Relaxed surfaces of ThMnAs2 (P-3m1)

Miller indices refer to the conventional cell with roughly a = 4.0 Å, c = 6.5 Å. A slab's termination, or an adsorbate's site, needn't be the most stable one. Unless it was free, the lattice is the bulk crystal's, which may come from another functional.

A (01-11) slab (16 As, 8 Mn and 8 Th atoms), relaxed in r2SCAN:
32
Lattice="4.0625 0 0 0 15.2261 0 0 0 28.0999" pbc="T T F"
As 2.031 6.979 9.334
Th 0 8.941 9.322
Th 2.031 1.639 9.391
As 2.031 11.099 9.444
As 0 14.778 9.406
As 0 3.648 9.644
Mn 0 12.418 10.041
Mn 0 6.071 10.807
Mn 2.031 14.157 11.247
As 0 8.643 12.286
As 2.031 1.143 12.424
Th 2.031 10.773 12.448
Th 0 3.275 12.499
As 2.031 5.428 12.621
As 0 12.979 12.644
Mn 2.031 7.73 13.896
Mn 0 0.395 14.191
As 2.031 10.371 15.443
As 0 2.697 15.466
Th 2.031 4.85 15.587
Th 0 12.576 15.639
As 0 6.982 15.663
As 2.031 14.707 15.8
Mn 0 9.194 16.841
Mn 2.031 2.053 17.279
Mn 2.031 10.931 18.046
As 2.031 4.476 18.443
As 0 12.251 18.642
Th 0 6.486 18.696
As 2.031 8.572 18.683
As 0 1.145 18.752
Th 2.031 14.409 18.765

A (01-11) slab (16 As, 8 Mn and 8 Th atoms, net moment 0.1 μB), relaxed in r2SCAN:
32
Lattice="4.0625 0 0 0 15.2261 0 0 0 28.4639" pbc="T T F"
Th 2.031 7.838 8.117
As 0 5.825 8.222
As 0 9.979 8.474
Mn 2.031 4.926 9.763
Mn 0 12.173 10.011
Th 2.031 1.37 10.9
As 0 3.527 10.882
As 0 14.522 10.875
As 2.031 7.155 11.14
Th 0 9.269 11.271
As 2.031 11.443 11.626
Mn 0 6.411 12.814
Mn 2.031 13.828 12.758
As 2.031 1.047 13.813
Th 0 3.212 13.933
As 2.031 5.366 14.209
As 0 8.751 14.255
Th 2.031 10.905 14.531
As 0 13.069 14.651
Mn 0 0.288 15.706
Mn 2.031 7.706 15.65
As 0 2.674 16.837
Th 2.031 4.848 17.193
As 0 6.961 17.324
As 2.031 10.59 17.582
Th 0 12.746 17.564
As 2.031 14.82 17.589
Mn 2.031 1.943 18.453
Mn 0 9.19 18.701
As 2.031 4.138 19.99
As 2.031 8.292 20.242
Th 0 6.278 20.347

A (10-10) slab (16 As, 8 Mn and 8 Th atoms), relaxed in r2SCAN:
32
Lattice="4.0625 0 0 0 13.5027 0 0 0 28.52" pbc="T T F"
As 0 4.303 8.146
As 0 11.054 8.146
Th 2.031 6.177 8.823
Th 2.031 12.929 8.823
Mn 2.031 3.028 9.381
Mn 2.031 9.779 9.381
As 0 1.382 9.828
As 0 8.134 9.828
As 2.031 4.752 11.447
As 2.031 11.503 11.447
Th 0 6.702 12.423
Th 0 13.454 12.423
Mn 0 3.376 12.718
Mn 0 10.128 12.718
As 2.031 1.794 13.605
As 2.031 8.546 13.605
As 0 4.957 14.915
As 0 11.708 14.915
Mn 2.031 3.375 15.802
Mn 2.031 10.126 15.802
Th 2.031 0.049 16.097
Th 2.031 6.8 16.097
As 0 2 17.073
As 0 8.751 17.073
As 2.031 5.369 18.692
As 2.031 12.12 18.692
Mn 0 3.723 19.139
Mn 0 10.475 19.139
Th 0 0.574 19.697
Th 0 7.325 19.697
As 2.031 2.449 20.374
As 2.031 9.2 20.374
